Relaxed point defects in CdHgAs4 (Pc)

Each is one defect in a periodic cell, named by the atoms that it adds and removes. Nearby atoms may have rearranged, and its site needn't be the most stable one. Unless it was free, the lattice is the bulk crystal's, which may come from another functional.

One interstitial As atom (As33Cd8Hg8, charge +1), loosely relaxed in r2SCAN+rVV10:
49
Lattice="0 -11.3999 0 0.0141 -5.6999 -10.2981 11.0369 -5.6999 0.0003" pbc="T T T"
As 10.679 -17.105 -10.217
As 8.013 -14.243 -10.165
As 5.152 -11.435 -10.247
As 2.466 -8.582 -10.155
As 7.811 -19.956 -10.107
As 8.938 -16.028 -8.861
As 3.435 -10.377 -8.881
As 8.906 -10.348 -8.931
Cd 1.138 -6.642 -8.74
Cd 7.076 -12.214 -8.62
Cd 7.092 -17.855 -8.535
Cd 1.534 -12.147 -8.508
As 2.162 -15.382 -8.265
Hg 4.163 -14.839 -6.718
Hg 4.158 -9.248 -6.665
Hg 9.706 -9.228 -6.74
Hg 9.62 -14.962 -6.599
As 6.096 -13.139 -6.382
As 0.539 -7.489 -6.368
As 6.044 -7.424 -6.396
As 0.603 -13.184 -6.302
As 10.567 -17.076 -5.15
As 4.989 -11.385 -5.157
As 10.534 -11.374 -5.195
As 5.027 -5.609 -5.21
As 7.816 -8.441 -5.076
As 2.303 -8.445 -4.995
As 7.771 -14.154 -4.928
As 2.307 -14.136 -4.843
As 8.823 -12.338 -3.762
As 8.87 -6.722 -3.761
As 3.315 -6.621 -3.785
Cd 6.964 -10.517 -3.655
As 3.339 -12.344 -3.632
Cd 6.967 -16.319 -3.532
Cd 1.424 -10.539 -3.524
Cd 1.367 -4.864 -3.533
Hg 4.602 -7.688 -1.816
Hg 9.837 -7.999 -1.725
Hg 4.425 -13.541 -1.596
Hg 9.556 -13.352 -1.514
As 0.378 -9.471 -1.397
As 6.316 -9.571 -1.326
As 0.699 -3.981 -1.194
As 6.173 -4 -1.226
As 2.341 -8.558 -0.184
As 10.474 -5.628 -0.204
As 5.362 -11.387 -0.085
As 3.028 -10.885 -0.025

One interstitial As atom (As33Cd8Hg8, charge +3), loosely relaxed in r2SCAN+rVV10:
49
Lattice="0 -11.3999 0 0.0141 -5.6999 -10.2981 11.0369 -5.6999 0.0003" pbc="T T T"
As 10.643 -17.095 -10.265
As 7.923 -19.952 -10.206
As 7.92 -14.284 -10.18
As 2.34 -14.164 -10.107
As 10.866 -11.225 -10.126
As 3.685 -15.845 -8.987
As 3.457 -10.315 -8.965
As 8.848 -16.093 -8.916
As 8.874 -10.334 -8.91
Cd 6.92 -17.9 -8.74
Cd 7.042 -12.226 -8.696
Cd 1.584 -7.215 -8.588
Cd 1.489 -11.975 -8.545
As 1.269 -15.83 -8.351
Hg 4.236 -9.189 -6.752
Hg 9.584 -9.118 -6.731
Hg 9.494 -15.043 -6.649
Hg 4.235 -14.869 -6.517
As 0.517 -13.08 -6.408
As 6.139 -13.088 -6.417
As 6.099 -7.386 -6.413
As 0.436 -7.547 -6.312
As 10.5 -11.313 -5.262
As 5.03 -11.326 -5.239
As 5.034 -5.649 -5.165
As 10.591 -17.014 -5.126
As 2.32 -8.432 -5.058
As 2.228 -14.125 -5.031
As 7.801 -8.393 -4.989
As 7.778 -14.083 -4.937
As 3.341 -12.356 -3.824
As 8.864 -12.297 -3.751
As 3.268 -6.621 -3.789
As 8.911 -18.045 -3.726
Cd 6.995 -16.267 -3.591
Cd 1.516 -10.507 -3.564
Cd 6.927 -10.526 -3.595
Cd 1.336 -4.831 -3.602
Hg 4.5 -13.727 -2.026
Hg 4.488 -7.778 -1.856
Hg 9.722 -8.043 -1.727
Hg 9.761 -13.449 -1.619
As 6.155 -9.652 -1.253
As 0.673 -9.506 -1.338
As 0.629 -3.982 -1.259
As 6.249 -4.024 -1.263
As 5.025 -11.49 -0.185
As 2.556 -2.93 -0.158
As 5.121 -5.735 -0.012

One interstitial As atom (As33Cd8Hg8, charge -1), loosely relaxed in r2SCAN+rVV10:
49
Lattice="0 -11.3999 0 0.0141 -5.6999 -10.2981 11.0369 -5.6999 0.0003" pbc="T T T"
As 2.41 -8.516 -10.289
As 7.909 -14.278 -10.244
As 7.823 -19.974 -10.139
As 10.855 -17.112 -10.005
As 3.263 -16.103 -9.363
As 8.813 -10.439 -8.979
As 3.413 -10.289 -9.02
As 8.893 -16.05 -8.936
Cd 1.347 -6.523 -8.796
Cd 6.969 -17.836 -8.692
As 4.423 -14.096 -8.7
Cd 2.113 -12.578 -8.622
Cd 6.873 -12.264 -8.646
Hg 9.715 -9.281 -6.832
Hg 4.198 -9.217 -6.804
Hg 9.57 -14.837 -6.74
As 0.689 -13.291 -6.51
As 0.562 -7.397 -6.469
As 6.12 -7.443 -6.453
Hg 4.137 -15.027 -6.315
As 6.155 -13.112 -6.205
As 10.575 -17.162 -5.492
As 10.632 -11.313 -5.199
As 5.031 -11.278 -5.135
As 7.862 -8.484 -5.108
As 2.312 -8.433 -5.123
As 5.159 -5.701 -5.124
As 7.94 -14.048 -4.856
As 2.214 -14.146 -4.805
As 9.008 -18.149 -3.892
Cd 1.333 -10.571 -3.793
As 3.401 -6.728 -3.809
As 3.31 -12.284 -3.725
As 9.013 -12.287 -3.653
Cd 7.175 -16.291 -3.569
Cd 7.05 -10.543 -3.599
Cd 1.489 -4.974 -3.484
Hg 4.34 -13.562 -1.73
Hg 4.159 -7.964 -1.656
Hg 9.76 -7.997 -1.713
As 0.187 -9.716 -1.631
As 6.199 -15.323 -1.351
Hg 9.756 -13.226 -1.313
As 6.172 -9.62 -1.339
As 0.63 -4.038 -1.22
As 2.009 -8.764 -0.367
As 5.15 -11.456 -0.197
As 10.469 -5.761 -0.178
As 5.076 -5.664 -0.143

One interstitial As atom (As33Cd8Hg8, charge -3), loosely relaxed in r2SCAN+rVV10:
49
Lattice="0 -11.3999 0 0.0141 -5.6999 -10.2981 11.0369 -5.6999 0.0003" pbc="T T T"
As 7.779 -14.333 -10.278
As 2.269 -8.674 -10.254
As 3.959 -14.791 -9.238
As 1.556 -14.855 -9.099
As 8.868 -16.025 -8.959
As 8.875 -10.521 -8.965
As 3.358 -10.422 -8.993
Cd 7.225 -18.048 -8.918
As 4.265 -17.169 -8.887
Cd 1.647 -6.364 -8.755
Cd 6.888 -12.3 -8.748
Cd 1.41 -12.176 -8.746
Hg 4.177 -9.286 -6.765
Hg 9.69 -9.141 -6.836
Hg 9.623 -14.909 -6.708
As 6.152 -7.477 -6.65
Hg 3.884 -14.651 -6.643
As 0.572 -7.431 -6.551
As 0.462 -12.917 -6.365
As 6.071 -13.067 -6.346
As 5.002 -17.029 -5.578
As 10.6 -11.346 -5.299
As 5.076 -11.292 -5.102
As 7.774 -8.469 -5.115
As 2.301 -8.399 -5.104
As 10.453 -16.945 -5.019
As 7.801 -14.079 -4.979
As 2.098 -14.017 -4.898
As 3.629 -6.76 -3.882
Cd 6.78 -16.311 -3.77
As 8.976 -12.34 -3.751
As 8.72 -6.717 -3.758
As 3.313 -12.3 -3.72
Cd 1.594 -5.057 -3.666
Cd 7.07 -10.487 -3.45
Cd 1.474 -10.393 -3.503
Hg 4.14 -13.779 -1.729
Hg 9.877 -13.755 -1.716
Hg 9.684 -7.999 -1.711
As 5.882 -9.454 -1.39
Hg 2.303 -7.131 -1.365
As 6.047 -4.173 -1.374
As 0.561 -4.043 -1.416
As 0.66 -9.815 -1.044
As 5.622 -11.719 -0.672
As 4.951 -5.919 -0.164
As 7.878 -14.517 -0.063
As 10.51 -11.44 -0.095
As 10.545 -5.98 -0.036

One interstitial As atom (As33Cd8Hg8, charge +2, atomic moments summing to 0.6 μB), relaxed in r2SCAN+rVV10:
49
Lattice="0 -11.3999 0 0.0141 -5.6999 -10.2981 11.0369 -5.6999 0.0003" pbc="T T T"
As 10.643 -17.088 -10.26
As 7.936 -19.9 -10.205
As 7.929 -14.243 -10.162
As 10.924 -22.567 -10.117
As 3.453 -15.63 -9.088
As 3.45 -10.397 -8.99
As 8.853 -16.074 -8.932
As 8.899 -10.288 -8.932
Cd 6.911 -17.862 -8.745
Cd 7.05 -12.15 -8.705
Cd 1.525 -12.18 -8.645
Cd 1.529 -7.456 -8.39
As 1.298 -16.236 -8.179
Hg 4.261 -9.194 -6.844
Hg 4.232 -14.829 -6.673
Hg 9.597 -9.138 -6.725
Hg 9.357 -15.176 -6.577
As 0.549 -13.127 -6.421
As 6.125 -13.04 -6.434
As 6.143 -7.41 -6.435
As 0.348 -7.736 -6.11
As 5.062 -5.612 -5.282
As 10.502 -11.367 -5.246
As 5 -11.305 -5.227
As 10.627 -17.058 -5.125
As 2.278 -14.155 -5.041
As 2.404 -8.443 -5.044
As 7.819 -8.409 -4.963
As 7.706 -14.058 -4.911
As 3.33 -12.37 -3.811
As 3.363 -6.586 -3.839
As 8.909 -18.034 -3.717
As 8.835 -12.277 -3.735
Cd 6.944 -16.279 -3.577
Cd 6.899 -10.526 -3.579
Cd 1.374 -4.862 -3.619
Cd 1.529 -10.508 -3.537
Hg 4.491 -7.778 -1.869
Hg 4.467 -13.544 -1.848
Hg 9.746 -8.007 -1.694
Hg 9.765 -13.437 -1.633
As 6.234 -15.316 -1.273
As 0.681 -9.446 -1.34
As 0.635 -3.997 -1.277
As 6.179 -9.625 -1.243
As 2.449 -8.243 -0.178
As 4.979 -11.363 -0.087
As 5.172 -5.692 -0.079
As 2.511 -2.956 -0.086

One interstitial As atom (As33Cd8Hg8, charge -2, atomic moments summing to 0.5 μB), loosely relaxed in r2SCAN+rVV10:
49
Lattice="0 -11.3999 0 0.0141 -5.6999 -10.2981 11.0369 -5.6999 0.0003" pbc="T T T"
As 7.785 -14.336 -10.271
As 2.306 -8.626 -10.267
As 4.004 -14.705 -9.242
As 1.604 -14.926 -9.107
As 4.24 -17.097 -9.015
As 8.831 -16.067 -8.957
As 8.847 -10.497 -8.976
As 3.338 -10.39 -8.974
Cd 7.167 -18.088 -8.869
Cd 6.873 -12.293 -8.746
Cd 1.402 -12.178 -8.729
Cd 1.559 -6.398 -8.738
Hg 9.708 -9.155 -6.863
Hg 9.617 -14.93 -6.734
Hg 4.135 -9.32 -6.719
Hg 3.931 -14.723 -6.628
As 6.089 -7.487 -6.614
As 0.565 -7.447 -6.518
As 0.489 -12.961 -6.367
As 6.08 -13.085 -6.347
As 5.004 -5.635 -5.497
As 10.598 -11.342 -5.293
As 7.787 -8.461 -5.16
As 10.471 -16.964 -5.053
As 5.091 -11.309 -5.103
As 2.285 -8.406 -5.065
As 7.823 -14.08 -4.984
As 2.131 -14.055 -4.906
Cd 6.829 -16.287 -3.751
As 8.968 -12.33 -3.755
As 3.595 -6.771 -3.84
As 8.734 -6.724 -3.789
As 3.32 -12.312 -3.734
Cd 1.571 -5.051 -3.631
Cd 7.079 -10.454 -3.479
Cd 1.46 -10.425 -3.505
Hg 4.171 -13.82 -1.798
Hg 9.926 -13.726 -1.748
Hg 9.663 -8.003 -1.725
As 5.907 -9.424 -1.404
As 6.072 -4.159 -1.355
As 0.562 -4.011 -1.376
Hg 2.304 -7.103 -1.312
As 0.664 -9.817 -1.052
As 5.627 -11.694 -0.694
As 7.904 -14.473 -0.088
As 10.511 -11.433 -0.089
As 10.491 -5.962 -0.063
As 4.934 -5.878 -0.143

Hg in place of one As atom (As31Cd8Hg9, charge +1), relaxed in r2SCAN+rVV10:
48
Lattice="0 -11.3999 0 0.0141 -5.6999 -10.2981 11.0369 -5.6999 0.0003" pbc="T T T"
As 7.893 -14.283 -10.291
Hg 4.975 -10.903 -10.261
As 2.389 -14.253 -10.216
As 2.408 -8.626 -10.101
As 3.353 -16.068 -8.97
As 8.856 -16.078 -8.998
As 8.832 -10.332 -9.023
Cd 1.213 -12.302 -8.755
Cd 6.983 -17.948 -8.723
Cd 7.124 -12.319 -8.663
As 3.054 -10.453 -8.654
Cd 1.49 -6.505 -8.685
Hg 9.732 -14.912 -6.851
Hg 9.566 -9.325 -6.751
Hg 4.078 -14.987 -6.728
Hg 4.072 -9.257 -6.601
As 0.482 -13.248 -6.463
As 5.968 -13.135 -6.474
As 6.056 -7.524 -6.468
As 0.619 -7.456 -6.408
As 10.511 -17.114 -5.302
As 5.037 -5.702 -5.283
As 7.818 -14.127 -5.225
As 4.979 -11.396 -5.153
As 10.554 -11.38 -5.231
As 2.235 -14.187 -5.053
As 7.762 -8.506 -5.026
As 2.261 -8.423 -4.9
As 8.846 -12.425 -3.861
Cd 7.058 -16.269 -3.825
As 3.271 -12.442 -3.757
As 8.867 -6.731 -3.822
As 3.37 -6.593 -3.749
Cd 1.358 -10.648 -3.621
Cd 6.954 -10.633 -3.581
Cd 1.387 -4.844 -3.558
Hg 9.839 -13.627 -1.791
Hg 4.214 -7.97 -1.74
As 6.335 -15.2 -1.591
Hg 4.309 -13.573 -1.63
Hg 9.838 -7.784 -1.649
As 0.656 -9.662 -1.295
As 6.125 -9.67 -1.308
As 0.653 -3.883 -1.256
As 10.517 -11.372 -0.186
As 7.913 -14.226 -0.039
As 5.068 -11.408 -0.049
As 10.605 -5.686 -0.022

Hg in place of one As atom (As31Cd8Hg9, charge +3), relaxed in r2SCAN+rVV10:
48
Lattice="0 -11.3999 0 0.0141 -5.6999 -10.2981 11.0369 -5.6999 0.0003" pbc="T T T"
As 10.399 -17.352 -10.289
As 2.372 -14.223 -10.264
As 5.13 -11.372 -10.293
As 7.939 -19.988 -10.202
As 7.925 -14.355 -10.237
As 10.764 -11.367 -10.174
As 2.643 -8.393 -10.211
As 3.37 -15.987 -8.988
As 3.362 -10.334 -8.966
As 8.824 -16.19 -8.932
As 8.882 -10.386 -8.934
Cd 7.056 -12.313 -8.739
Cd 1.453 -12.225 -8.742
Cd 6.909 -17.987 -8.636
Cd 1.648 -6.525 -8.537
Hg 4.159 -14.939 -6.772
Hg 9.653 -9.187 -6.791
Hg 9.719 -15.01 -6.738
Hg 4.049 -9.308 -6.668
As 0.599 -13.178 -6.457
As 6.067 -13.186 -6.493
As 0.556 -7.478 -6.393
As 6.008 -7.544 -6.413
As 5.028 -11.408 -5.251
As 10.43 -11.408 -5.255
As 4.979 -5.694 -5.258
As 10.615 -17.09 -5.245
As 7.775 -14.222 -5.115
As 7.797 -8.51 -5.064
As 2.319 -14.173 -5.049
As 2.259 -8.456 -4.946
As 8.875 -18.104 -3.893
As 8.778 -12.463 -3.807
As 3.392 -12.404 -3.784
Cd 6.931 -16.33 -3.671
As 3.325 -6.664 -3.745
Cd 1.367 -4.886 -3.742
Cd 1.477 -10.638 -3.576
Cd 6.927 -10.609 -3.597
Hg 9.792 -13.732 -1.818
Hg 4.474 -13.559 -1.736
Hg 4.29 -7.776 -1.617
Hg 9.608 -7.372 -1.529
As 0.658 -9.683 -1.301
As 6.144 -9.587 -1.332
As 6.223 -4.002 -1.319
Hg 0.619 -3.913 -0.935
As 5.109 -11.333 -0.017

Hg in place of one As atom (As31Cd8Hg9, charge +5), loosely relaxed in r2SCAN+rVV10:
48
Lattice="0 -11.3999 0 0.0141 -5.6999 -10.2981 11.0369 -5.6999 0.0003" pbc="T T T"
As 7.991 -20.02 -10.296
As 10.633 -17.107 -10.289
As 7.756 -14.413 -10.24
As 1.956 -15.164 -9.704
As 3.441 -10.468 -9.017
As 9.052 -10.37 -9.027
As 8.85 -16.119 -8.938
Cd 7.15 -12.201 -8.886
Cd 1.45 -12.086 -8.575
Cd 1.621 -6.846 -8.618
Cd 7.41 -18.239 -8.425
Hg 4.481 -16.901 -7.908
Hg 9.644 -14.935 -6.791
Hg 3.961 -9.329 -6.767
Hg 9.555 -9.298 -6.729
Hg 4.22 -14.38 -6.461
As 0.499 -13.223 -6.463
As 6.293 -12.892 -6.497
As 6.088 -7.737 -6.37
As 0.509 -7.447 -6.393
As 5.131 -5.764 -5.369
As 10.543 -17.087 -5.271
As 5.026 -11.304 -5.201
As 10.536 -11.328 -5.209
As 7.849 -14.094 -5.076
As 2.167 -14.184 -4.978
As 2.26 -8.425 -5.038
As 7.848 -8.541 -4.905
As 3.329 -6.573 -3.934
As 8.868 -18.056 -3.784
As 3.349 -12.409 -3.792
As 8.863 -12.346 -3.786
Cd 1.453 -10.622 -3.678
Cd 7.036 -16.165 -3.648
Cd 1.336 -4.908 -3.492
Cd 6.878 -10.652 -3.444
Hg 4.665 -7.758 -2.097
Hg 4.314 -13.749 -1.849
Hg 9.608 -8.073 -1.761
Hg 9.774 -13.377 -1.64
As 0.729 -9.374 -1.516
As 6.206 -3.991 -1.307
As 0.576 -3.928 -1.219
As 5.871 -9.793 -1.122
As 3.9 -10.95 -0.078
As 5.136 -5.776 -0.119
As 11.016 -16.813 -0.01
As 2.485 -2.953 -0.017

Hg in place of one As atom (As31Cd8Hg9, charge -1), relaxed in r2SCAN+rVV10:
48
Lattice="0 -11.3999 0 0.0141 -5.6999 -10.2981 11.0369 -5.6999 0.0003" pbc="T T T"
As 5.07 -17.139 -10.261
As 7.949 -14.408 -10.27
As 10.603 -11.401 -10.277
As 2.392 -14.22 -10.206
As 2.334 -8.488 -10.17
As 8.936 -16.172 -8.974
As 8.761 -10.446 -8.985
As 3.355 -16.011 -8.921
As 3.284 -10.306 -8.918
Cd 7.017 -18.015 -8.7
Cd 7.051 -12.494 -8.717
Cd 1.488 -6.456 -8.657
Cd 1.445 -12.1 -8.624
Hg 9.753 -14.88 -6.86
Hg 9.596 -9.309 -6.8
Hg 4.121 -14.969 -6.679
Hg 3.973 -9.23 -6.703
As 0.515 -13.228 -6.462
As 6.057 -13.169 -6.428
As 6.05 -7.528 -6.432
As 0.661 -7.426 -6.368
As 10.509 -17.107 -5.283
As 4.998 -11.372 -5.235
As 10.582 -11.357 -5.198
As 5.085 -5.694 -5.226
As 7.887 -14.145 -5.142
As 2.251 -14.16 -5.017
As 7.791 -8.505 -5.019
As 2.303 -8.402 -4.857
As 3.299 -12.371 -3.796
As 8.894 -12.418 -3.793
As 8.852 -6.711 -3.799
Cd 7.057 -16.211 -3.679
As 3.443 -6.622 -3.671
Cd 6.951 -10.655 -3.621
Cd 1.354 -10.615 -3.604
Cd 1.461 -4.862 -3.533
Hg 9.816 -13.628 -1.666
Hg 4.195 -13.493 -1.625
Hg 4.367 -8.004 -1.631
Hg 9.806 -7.808 -1.647
As 6.146 -15.162 -1.541
As 6.19 -9.804 -1.273
As 0.652 -9.677 -1.253
As 0.628 -3.896 -1.259
As 10.644 -11.433 -0.1
Hg 5.191 -5.73 -0.057
As 7.842 -14.308 -0.034

Hg in place of one As atom (As31Cd8Hg9, charge -3), relaxed in r2SCAN+rVV10:
48
Lattice="0 -11.3999 0 0.0141 -5.6999 -10.2981 11.0369 -5.6999 0.0003" pbc="T T T"
As 10.608 -17.106 -10.285
As 5.163 -11.416 -10.283
As 7.885 -20.033 -10.163
As 7.965 -14.218 -10.217
As 2.327 -8.58 -10.19
As 2.42 -14.571 -9.96
Hg 3.94 -16.901 -9.058
As 3.347 -10.395 -8.983
As 8.933 -10.443 -8.966
As 8.912 -16.016 -8.916
Cd 1.563 -12.355 -8.814
Cd 7.074 -17.872 -8.687
Cd 7.032 -12.247 -8.584
Cd 1.528 -6.444 -8.513
Hg 3.84 -14.843 -7.154
Hg 4.042 -9.171 -6.808
Hg 9.714 -9.179 -6.823
Hg 9.539 -14.955 -6.612
As 6 -7.372 -6.486
As 6.006 -13.185 -6.371
As 0.601 -13.115 -6.426
As 0.461 -7.481 -6.375
As 4.901 -5.598 -5.273
As 10.53 -17.075 -5.192
As 10.504 -11.352 -5.204
As 4.986 -11.327 -5.227
As 7.793 -8.401 -5.174
As 2.306 -14.163 -5.007
As 2.236 -8.46 -4.999
As 7.738 -14.089 -4.904
As 3.313 -12.366 -3.765
As 8.825 -6.711 -3.783
As 8.834 -12.299 -3.697
Cd 6.958 -10.452 -3.675
As 3.359 -6.739 -3.726
Cd 6.871 -16.325 -3.627
Cd 1.451 -4.912 -3.619
Cd 1.384 -10.566 -3.528
Hg 4.205 -13.595 -1.645
Hg 9.73 -13.569 -1.608
Hg 9.874 -7.808 -1.619
As 6.217 -9.401 -1.434
Hg 4.016 -7.812 -1.382
As 0.623 -9.583 -1.251
As 0.63 -4.008 -1.311
As 6.144 -3.985 -1.278
As 5.743 -11.562 -0.569
As 10.706 -5.727 -0.027

Hg in place of one As atom (As31Cd8Hg9, charge +2, atomic moments summing to 0.6 μB), relaxed in r2SCAN+rVV10:
48
Lattice="0 -11.3999 0 0.0141 -5.6999 -10.2981 11.0369 -5.6999 0.0003" pbc="T T T"
As 5.102 -11.383 -10.292
As 7.927 -20.011 -10.218
As 7.919 -14.352 -10.192
As 2.372 -14.251 -10.243
As 10.762 -11.395 -10.19
As 2.655 -8.37 -10.19
As 3.407 -16.006 -8.978
As 3.359 -10.318 -8.951
As 8.871 -16.189 -8.941
As 8.891 -10.402 -8.941
Cd 1.425 -12.199 -8.781
Cd 6.918 -17.964 -8.68
Cd 7.035 -12.283 -8.726
Cd 1.648 -6.498 -8.53
Hg 9.712 -14.987 -6.763
Hg 4.159 -14.931 -6.761
Hg 9.648 -9.19 -6.79
Hg 4.078 -9.287 -6.663
As 0.59 -13.16 -6.48
As 6.072 -13.175 -6.476
As 0.563 -7.465 -6.386
As 6.03 -7.514 -6.429
As 10.6 -17.085 -5.253
As 4.981 -5.694 -5.25
As 5.037 -11.4 -5.238
As 10.448 -11.399 -5.235
As 2.301 -14.162 -5.059
As 7.785 -14.222 -5.109
As 7.794 -8.507 -5.061
As 2.264 -8.459 -4.945
As 8.871 -18.105 -3.888
As 8.789 -12.466 -3.803
As 3.374 -12.404 -3.798
Cd 6.927 -16.324 -3.657
As 3.328 -6.671 -3.735
Cd 1.382 -4.87 -3.716
Cd 1.461 -10.632 -3.581
Cd 6.938 -10.605 -3.582
Hg 9.755 -13.781 -1.815
Hg 4.455 -13.57 -1.765
Hg 4.277 -7.804 -1.601
Hg 9.562 -7.412 -1.521
As 0.66 -9.7 -1.295
As 6.16 -9.592 -1.315
As 6.2 -4.011 -1.304
Hg 0.673 -3.924 -0.899
As 10.39 -11.659 -0.073
As 5.106 -11.357 -0.074

Hg in place of one As atom (As31Cd8Hg9, charge +4, atomic moments summing to 0.5 μB), relaxed in r2SCAN+rVV10:
48
Lattice="0 -11.3999 0 0.0141 -5.6999 -10.2981 11.0369 -5.6999 0.0003" pbc="T T T"
As 7.833 -14.357 -10.217
As 2.381 -8.557 -10.12
As 2.222 -15.145 -9.625
As 8.877 -16.125 -8.95
As 3.377 -10.456 -9.003
As 8.865 -10.392 -9.018
Cd 6.974 -12.215 -8.86
Cd 1.524 -12.294 -8.724
Cd 1.504 -6.304 -8.682
Cd 7.407 -18.247 -8.479
Hg 4.656 -16.848 -7.969
Hg 9.739 -14.897 -6.848
Hg 3.983 -9.408 -6.726
Hg 9.633 -9.329 -6.736
As 0.517 -13.185 -6.477
As 6.259 -12.956 -6.453
As 0.596 -7.407 -6.489
Hg 4.163 -14.428 -6.383
As 6.108 -7.774 -6.4
As 5.158 -5.79 -5.404
As 10.545 -17.058 -5.285
As 10.573 -11.374 -5.211
As 7.896 -14.151 -5.112
As 5.059 -11.336 -5.14
As 2.252 -8.442 -5.053
As 2.117 -14.131 -4.911
As 7.869 -8.565 -4.929
As 3.338 -6.578 -3.982
As 8.862 -18.07 -3.817
As 8.924 -12.431 -3.787
As 3.314 -12.357 -3.74
Cd 7.028 -16.175 -3.633
Cd 1.384 -10.561 -3.583
Cd 6.982 -10.699 -3.453
Cd 1.353 -4.915 -3.474
Hg 4.732 -7.726 -2.167
Hg 4.093 -13.724 -1.709
Hg 9.697 -7.975 -1.732
Hg 9.867 -13.483 -1.633
As 0.665 -9.61 -1.256
As 6.09 -3.946 -1.345
As 6.027 -9.704 -1.203
As 0.609 -3.911 -1.197
As 5.048 -5.746 -0.161
As 7.915 -14.32 -0.057
As 4.103 -10.838 -0.138
As 10.549 -5.704 -0.135
As 10.629 -11.426 -0.03

Hg in place of one As atom (As31Cd8Hg9, charge -2, atomic moments summing to 0.5 μB), relaxed in r2SCAN+rVV10:
48
Lattice="0 -11.3999 0 0.0141 -5.6999 -10.2981 11.0369 -5.6999 0.0003" pbc="T T T"
As 7.944 -14.242 -10.255
As 5.133 -11.405 -10.283
As 2.377 -8.539 -10.206
As 7.894 -20.046 -10.138
As 2.355 -14.572 -9.98
Hg 4.07 -16.675 -9
As 3.355 -10.355 -8.961
As 8.915 -16.021 -8.948
As 8.926 -10.464 -8.946
Cd 1.576 -12.326 -8.839
Cd 7.078 -17.881 -8.681
Cd 7.017 -12.282 -8.628
Cd 1.583 -6.394 -8.588
Hg 3.784 -15.04 -6.836
Hg 4.075 -9.178 -6.765
Hg 9.689 -9.174 -6.812
Hg 9.623 -14.913 -6.692
As 0.572 -13.085 -6.472
As 6.026 -7.382 -6.458
As 5.963 -13.247 -6.436
As 0.527 -7.427 -6.41
As 4.992 -11.379 -5.274
As 10.537 -17.045 -5.216
As 10.502 -11.35 -5.203
As 4.959 -5.649 -5.166
As 7.798 -8.417 -5.134
As 2.181 -14.132 -4.963
As 7.746 -14.137 -5.003
As 2.246 -8.455 -4.998
As 3.315 -12.366 -3.787
As 8.799 -12.348 -3.759
As 8.857 -6.7 -3.798
Cd 6.925 -10.496 -3.675
As 3.35 -6.754 -3.692
Cd 6.942 -16.308 -3.588
Cd 1.428 -4.949 -3.573
Cd 1.391 -10.562 -3.526
Hg 4.227 -13.637 -1.713
Hg 9.684 -13.529 -1.61
Hg 9.849 -7.785 -1.62
As 6.172 -9.438 -1.438
Hg 3.987 -7.815 -1.356
As 0.585 -9.552 -1.268
As 6.161 -3.992 -1.268
As 0.634 -3.946 -1.297
As 5.707 -11.607 -0.575
As 10.611 -11.383 -0.03
As 10.697 -5.708 -0.038

Cd in place of one As atom (As31Cd9Hg8, charge +1), relaxed in r2SCAN+rVV10:
48
Lattice="0 -11.3999 0 0.0141 -5.6999 -10.2981 11.0369 -5.6999 0.0003" pbc="T T T"
As 2.378 -14.241 -10.197
As 2.408 -8.616 -10.113
As 3.348 -16.065 -8.97
As 8.857 -16.085 -9.003
As 8.83 -10.326 -9.022
Cd 6.979 -17.95 -8.728
Cd 1.229 -12.252 -8.73
As 3.091 -10.439 -8.681
Cd 1.486 -6.506 -8.69
Cd 7.187 -12.348 -8.619
Hg 9.736 -14.919 -6.857
Hg 4.066 -14.998 -6.72
Hg 9.567 -9.322 -6.745
Hg 4.08 -9.251 -6.614
As 0.482 -13.24 -6.462
As 5.961 -13.144 -6.472
As 6.062 -7.516 -6.466
As 0.621 -7.457 -6.411
As 10.515 -17.106 -5.295
As 5.047 -5.696 -5.274
As 7.824 -14.126 -5.231
As 4.981 -11.392 -5.162
As 10.556 -11.381 -5.231
As 2.232 -14.176 -5.048
As 7.765 -8.496 -5.022
As 2.269 -8.422 -4.908
As 8.846 -12.425 -3.862
Cd 7.06 -16.247 -3.808
As 3.276 -12.429 -3.758
As 8.864 -6.715 -3.819
As 3.374 -6.593 -3.751
Cd 1.365 -10.635 -3.615
Cd 6.954 -10.63 -3.587
Cd 1.392 -4.843 -3.562
Hg 9.817 -13.628 -1.778
Hg 4.208 -7.961 -1.72
Hg 9.844 -7.784 -1.661
As 6.294 -15.222 -1.577
Hg 4.29 -13.575 -1.629
As 0.651 -9.651 -1.292
As 6.122 -9.668 -1.31
As 0.652 -3.886 -1.258
As 10.523 -11.379 -0.183
As 5.063 -11.404 -0.052
As 7.884 -14.239 -0.044
As 7.888 -8.586 0.001
As 10.601 -5.681 -0.024
Cd 4.934 -5.342 -0.031

Cd in place of one As atom (As31Cd9Hg8, charge +3), loosely relaxed in r2SCAN+rVV10:
48
Lattice="0 -11.3999 0 0.0141 -5.6999 -10.2981 11.0369 -5.6999 0.0003" pbc="T T T"
As 7.966 -20.046 -10.207
As 2.31 -14.348 -10.211
As 7.787 -14.302 -10.167
As 10.731 -11.474 -10.157
As 5.169 -17.121 -10.127
As 1.902 -8.881 -10.076
As 9.199 -16.023 -9.212
As 3.319 -16.102 -8.877
As 3.384 -10.451 -8.913
As 8.847 -10.462 -8.912
Cd 1.381 -12.24 -8.805
Cd 7.318 -17.89 -8.707
Cd 6.897 -12.255 -8.642
Cd 1.592 -6.632 -8.514
Hg 9.562 -14.998 -6.871
Hg 4.294 -9.111 -6.904
Hg 4.213 -15.047 -6.694
Hg 9.599 -9.243 -6.728
As 0.539 -13.172 -6.465
As 6.176 -7.358 -6.467
As 6.031 -13.2 -6.368
As 0.527 -7.565 -6.368
As 10.541 -17.063 -5.299
As 5.011 -11.349 -5.267
As 10.48 -11.445 -5.245
As 7.823 -14.232 -5.05
As 2.385 -8.513 -5.096
As 5.059 -5.689 -5.137
As 2.243 -14.113 -4.962
As 7.759 -8.497 -5.017
As 8.88 -18.102 -3.873
As 8.836 -12.453 -3.758
As 3.385 -12.324 -3.738
Cd 1.442 -10.55 -3.686
As 3.392 -6.795 -3.74
Cd 1.434 -5.078 -3.728
Cd 6.913 -10.644 -3.572
Cd 6.963 -16.273 -3.5
Cd 1.163 -2.388 -2.314
Hg 9.756 -13.861 -1.81
Hg 4.228 -7.971 -1.583
Hg 4.341 -13.41 -1.476
Hg 9.453 -7.484 -1.498
As 0.647 -9.81 -1.3
As 6.109 -9.733 -1.262
As 6.089 -3.937 -1.211
As 0.14 -4.887 -0.373
As 5.042 -5.75 -0.044
